Relaxed surfaces of Ni7Pd2 (Immm)

Miller indices refer to the conventional cell with roughly a = 2.6 Å, b = 7.7 Å, c = 10.6 Å. A slab's termination, or an adsorbate's site, needn't be the most stable one. Unless it was free, the lattice is the bulk crystal's, which may come from another functional.

A (011) slab (14 Ni and 4 Pd atoms, net moment 12.9 μB), relaxed in r2SCAN:
18
Lattice="2.5858 0 0 1.2929 6.5407 0 0 0 24.642" pbc="T T F"
Pd 1.293 3.507 7.111
Ni 2.586 1.255 7.261
Ni 2.586 5.757 7.253
Ni 1.293 2.052 9.215
Ni 2.586 4.208 9.237
Ni 1.293 6.354 9.196
Ni 1.293 4.821 11.206
Pd 1.293 0.575 11.258
Ni 2.586 2.793 11.284
Ni 2.586 1.267 13.436
Ni 1.293 3.296 13.358
Pd 2.586 5.513 13.384
Ni 1.293 1.881 15.405
Ni 2.586 4.036 15.427
Ni 1.293 6.275 15.446
Ni 1.293 0.332 17.389
Ni 1.293 4.834 17.381
Pd 2.586 2.582 17.531

A (103) slab (35 Ni and 10 Pd atoms, net moment 31.3 μB), relaxed in r2SCAN:
45
Lattice="7.6043 0 0 -3.7241 6.63 0 0 0 22.7232" pbc="T T F"
Pd -0.077 2.938 7.079
Pd 1.281 5.258 7.079
Ni -1.407 5.274 7.236
Ni 1.186 0.756 7.304
Ni 6.227 0.806 7.326
Ni 3.675 0.889 7.255
Ni 2.514 2.979 7.274
Ni 4.904 2.99 7.255
Ni 3.802 5.226 7.304
Ni -0.099 1.512 9.312
Ni 2.403 1.615 9.265
Ni 4.943 1.557 9.324
Pd -1.354 3.705 9.277
Ni 1.216 3.739 9.255
Ni 3.649 3.744 9.265
Ni -2.648 6 9.263
Pd -0.013 5.996 9.277
Ni 2.514 5.976 9.312
Ni 7.36 0.143 11.298
Ni 1.096 2.39 11.303
Ni 2.333 4.504 11.303
Ni 4.962 0.127 11.42
Pd 2.383 0.154 11.362
Ni 6.199 2.241 11.42
Ni 3.648 2.316 11.362
Ni -0.065 4.488 11.425
Pd 4.912 4.477 11.362
Pd 1.045 0.926 13.447
Ni -0.211 3.12 13.411
Ni 2.352 3.074 13.399
Ni 1.057 5.286 13.411
Pd 3.584 5.266 13.447
Ni 3.646 0.888 13.458
Ni 6.079 0.892 13.469
Ni 4.892 3.016 13.458
Ni -1.386 5.261 13.46
Ni 4.781 1.652 15.449
Ni 1.068 3.825 15.397
Ni -1.495 3.876 15.419
Ni -0.231 6.035 15.419
Ni 2.391 1.641 15.468
Ni 3.62 3.742 15.468
Ni -2.626 5.987 15.488
Pd -0.232 1.694 15.644
Pd 2.29 6.003 15.644

A (130) slab (42 Ni and 12 Pd atoms, net moment 37.6 μB), relaxed in r2SCAN:
54
Lattice="7.6043 0 0 0.2326 7.6007 0 0 0 23.4544" pbc="T T F"
Pd 1.282 1.243 7.004
Pd 3.956 3.837 7.089
Ni 3.898 1.136 7.283
Ni 6.242 1.296 7.288
Ni 6.48 3.789 7.347
Ni 1.255 3.862 7.283
Ni 1.486 6.199 7.288
Ni 6.435 6.241 7.324
Ni 3.986 6.361 7.347
Pd 7.804 7.568 8.915
Pd 2.613 2.534 8.962
Ni 5.151 2.514 9.038
Ni 7.612 2.543 8.989
Ni 5.155 5 9.025
Ni 7.745 4.985 9.026
Ni 2.671 5.071 9.038
Ni 2.775 7.531 8.989
Ni 5.22 7.589 9.026
Ni 3.86 1.216 10.845
Ni 6.273 1.295 10.811
Ni 3.863 3.746 10.823
Ni 6.437 3.695 10.798
Ni 1.334 3.821 10.845
Ni 1.486 6.23 10.811
Ni 3.89 6.321 10.798
Pd 6.467 6.272 10.788
Pd 1.304 1.265 10.85
Ni 4.955 0.017 12.644
Ni 5.108 2.427 12.609
Ni 2.579 2.501 12.631
Ni 0.169 4.953 12.644
Ni 2.582 5.031 12.609
Pd 5.137 4.983 12.604
Ni 7.609 2.552 12.656
Ni 2.784 7.527 12.656
Pd 7.812 7.576 12.666
Ni 1.286 1.248 14.43
Ni 3.771 1.176 14.416
Ni 6.301 1.262 14.428
Ni 1.291 3.733 14.416
Ni 1.454 6.259 14.428
Pd 3.828 3.713 14.493
Ni 6.434 3.704 14.465
Ni 3.899 6.318 14.465
Pd 6.475 6.28 14.539
Ni 0.006 0.006 16.13
Ni 7.565 2.458 16.107
Ni 2.688 7.487 16.107
Ni 4.955 0.048 16.167
Ni 5.186 2.386 16.171
Ni 0.2 4.951 16.167
Ni 2.543 5.111 16.171
Pd 2.486 2.411 16.366
Pd 5.159 5.004 16.451

A (112) slab (35 Ni and 10 Pd atoms, net moment 31.8 μB), relaxed in r2SCAN:
45
Lattice="6.6673 0 0 2.7432 7.0922 0 0 0 24.7293" pbc="T T F"
Pd 5.665 3.152 7.169
Ni 6.873 5.565 7.321
Ni 4.877 0.728 7.397
Ni 1.49 3.616 8.026
Ni 7.161 1.312 8.059
Ni 2.366 5.974 8.056
Pd 4.762 6.447 8.409
Ni 2.943 1.761 8.617
Ni 3.74 4.023 8.715
Pd 6.182 4.371 9.438
Ni 7.19 6.785 9.437
Ni 5.255 2.02 9.465
Ni 0.069 0.091 10.177
Ni 1.015 2.466 10.2
Ni 1.991 4.797 10.171
Pd 2.466 0.517 10.802
Ni 3.432 2.926 10.844
Ni 4.251 5.219 10.891
Ni 4.954 0.916 11.59
Ni 5.758 3.186 11.687
Pd 6.717 5.579 11.679
Ni 0.53 1.296 12.374
Ni 1.504 3.661 12.365
Ni 2.478 6.025 12.355
Ni 3.917 4.135 13.042
Pd 2.959 1.742 13.051
Ni 4.722 6.405 13.139
Ni 5.425 2.102 13.838
Ni 6.244 4.395 13.886
Pd 7.209 6.804 13.928
Ni 1.994 4.855 14.529
Ni 0.197 0.138 14.553
Ni 1.018 2.524 14.559
Ni 2.485 0.536 15.292
Pd 3.494 2.95 15.291
Ni 4.421 5.301 15.264
Ni 5.936 3.298 16.014
Ni 6.733 5.56 16.112
Pd 4.913 0.874 16.321
Ni 0.643 1.347 16.673
Ni 1.519 3.705 16.704
Ni 2.515 6.009 16.671
Ni 4.799 6.593 17.332
Ni 2.803 1.757 17.408
Pd 4.011 4.169 17.56

A (121) slab (35 Ni and 10 Pd atoms, net moment 31.4 μB), relaxed in r2SCAN with the first 15 atoms held:
45
Lattice="6.6673 0 0 1.239 7.5027 0 0 0 24.1191" pbc="T T F"
Ni 5.182 0.331 10.649
Ni 5.664 2.839 10.661
Ni 6.147 5.347 10.672
Ni 2.929 0.86 11.345
Ni 3.254 3.254 11.396
Pd 3.719 5.78 11.391
Pd 0.441 1.318 12.032
Ni 0.906 3.844 12.028
Ni 1.231 6.238 12.079
Ni 4.681 1.751 12.751
Ni 5.163 4.259 12.763
Ni 5.645 6.767 12.774
Ni 2.427 2.279 13.447
Ni 2.753 4.674 13.498
Pd 3.218 7.2 13.493
Pd 4.653 2.925 7.118
Ni 5.239 5.561 7.321
Ni 4.323 0.419 7.372
Pd 2.676 5.983 7.7
Ni 1.974 1.059 7.941
Ni 2.227 3.404 7.971
Ni 6.191 1.485 8.554
Ni 6.646 3.946 8.564
Ni 6.963 6.435 8.596
Ni 3.788 1.857 9.313
Pd 4.198 4.358 9.265
Ni 4.641 6.912 9.258
Ni 1.729 4.839 9.947
Pd 2.184 7.4 9.895
Ni 1.384 2.438 9.957
Ni 7.107 5.237 14.137
Ni 6.19 0.159 14.16
Pd 6.641 2.737 14.165
Ni 3.867 0.684 14.784
Ni 4.227 3.188 14.801
Ni 4.729 5.618 14.79
Ni 1.919 3.63 15.536
Ni 2.228 6.045 15.59
Pd 1.356 1.089 15.789
Ni 5.588 1.546 16.149
Ni 6.56 6.658 16.082
Pd 6.187 4.162 16.355
Ni 3.4 2.108 16.728
Ni 3.715 4.582 16.682
Ni 4.261 6.974 16.693

A (001) slab (14 Ni and 4 Pd atoms, net moment 12.4 μB), relaxed in r2SCAN with the first 6 atoms held:
18
Lattice="2.5858 0 0 0 7.6819 0 0 0 23.0469" pbc="T T F"
Ni 0 0 10.613
Pd 0 2.506 10.613
Pd 0 5.176 10.613
Ni 1.293 1.238 12.434
Ni 1.293 6.443 12.434
Ni 1.293 3.841 12.462
Ni 0 0 7.206
Ni 0 2.547 7.235
Ni 0 5.135 7.235
Ni 1.293 3.841 8.746
Ni 1.293 1.227 8.779
Ni 1.293 6.455 8.779
Ni 0 0 14.094
Ni 0 2.559 14.067
Ni 0 5.123 14.067
Ni 1.293 3.841 15.698
Pd 1.293 1.362 15.916
Pd 1.293 6.32 15.916

A (114) slab (42 Ni and 12 Pd atoms, net moment 38.2 μB), relaxed in r2SCAN:
54
Lattice="7.6043 0 0 -2.5613 7.6901 0 0 0 24.528" pbc="T T F"
Pd 1.345 4.694 7.122
Ni 4.036 4.612 7.364
Ni -1.181 4.685 7.383
Ni 5.275 2.661 7.807
Ni 0.14 2.613 7.877
Ni 2.655 2.679 7.875
Pd 3.88 0.537 8.225
Ni 1.377 0.558 8.447
Ni 6.594 0.585 8.391
Pd 2.702 6.078 8.897
Ni 5.288 6.089 8.94
Ni 0.094 6.081 8.973
Ni -1.093 4.006 9.566
Ni 1.419 3.951 9.585
Ni 3.972 3.977 9.625
Ni 0.231 1.834 10.135
Ni 2.67 1.816 10.184
Pd 5.19 1.812 10.173
Ni -1.018 7.317 10.729
Ni 1.387 7.321 10.774
Pd 4.004 7.303 10.785
Ni 0.227 5.271 11.315
Ni 2.725 5.187 11.431
Ni 5.27 5.231 11.395
Ni 1.552 3.134 11.868
Ni 3.953 3.135 12.015
Pd 6.525 3.145 11.963
Ni 2.875 0.953 12.513
Pd 0.302 0.944 12.565
Ni 5.275 0.955 12.66
Ni -1.004 6.548 13.133
Ni 1.541 6.592 13.097
Ni 4.038 6.508 13.213
Pd 0.262 4.475 13.743
Ni 2.879 4.458 13.754
Ni 5.284 4.462 13.799
Ni 4.157 2.272 14.344
Pd 1.637 2.276 14.355
Ni 6.596 2.254 14.393
Ni 2.855 0.111 14.903
Ni 5.408 0.137 14.943
Ni 0.316 0.082 14.962
Ni -1.022 5.69 15.588
Pd 1.563 5.701 15.631
Ni 4.172 5.697 15.555
Ni 0.233 3.504 16.137
Ni 5.45 3.531 16.081
Pd 2.947 3.551 16.303
Ni 1.552 1.427 16.721
Ni 4.172 1.409 16.653
Ni 6.688 1.476 16.651
Ni -2.158 7.094 17.145
Ni 0.23 7.167 17.164
Pd 2.921 7.085 17.406

A (121) slab (35 Ni and 10 Pd atoms, net moment 31.3 μB), relaxed in r2SCAN:
45
Lattice="6.6673 0 0 1.239 7.5027 0 0 0 24.159" pbc="T T F"
Pd 2.014 7.391 7.1
Ni 1.357 2.539 7.37
Ni 1.802 4.835 7.411
Ni 5.052 0.314 8.021
Ni 6.242 5.321 8.042
Ni 5.586 2.957 8.064
Pd 3.871 5.856 8.36
Ni 2.828 0.97 8.493
Ni 3.27 3.364 8.623
Pd 0.361 1.29 9.267
Ni 1.319 6.251 9.326
Ni 0.9 3.833 9.353
Ni 4.593 1.77 9.95
Ni 5.106 4.308 10.015
Ni 5.684 6.74 10.02
Pd 3.28 7.21 10.639
Ni 2.388 2.305 10.654
Ni 2.774 4.717 10.697
Ni 6.197 0.122 11.428
Pd 6.555 2.729 11.385
Ni 7.071 5.248 11.374
Ni 3.952 0.687 12.093
Ni 4.132 3.167 12.066
Ni 4.662 5.678 12.08
Ni 1.888 3.732 12.731
Pd 1.529 1.125 12.774
Ni 2.252 6.109 12.785
Ni 5.696 1.549 13.505
Pd 6.043 4.147 13.52
Ni 6.549 6.64 13.462
Ni 3.639 4.617 14.139
Ni 4.217 7.048 14.144
Ni 3.491 2.084 14.209
Ni 0.517 0.021 14.806
Ni 1.336 5.106 14.833
Pd 1.056 2.564 14.892
Ni 4.814 0.49 15.536
Ni 5.256 2.884 15.666
Pd 5.452 5.5 15.799
Ni 2.498 0.897 16.095
Ni 3.033 3.54 16.138
Ni 3.082 6.036 16.117
Ni 7.521 6.522 16.748
Ni 6.727 1.315 16.789
Pd 7.31 3.966 17.059
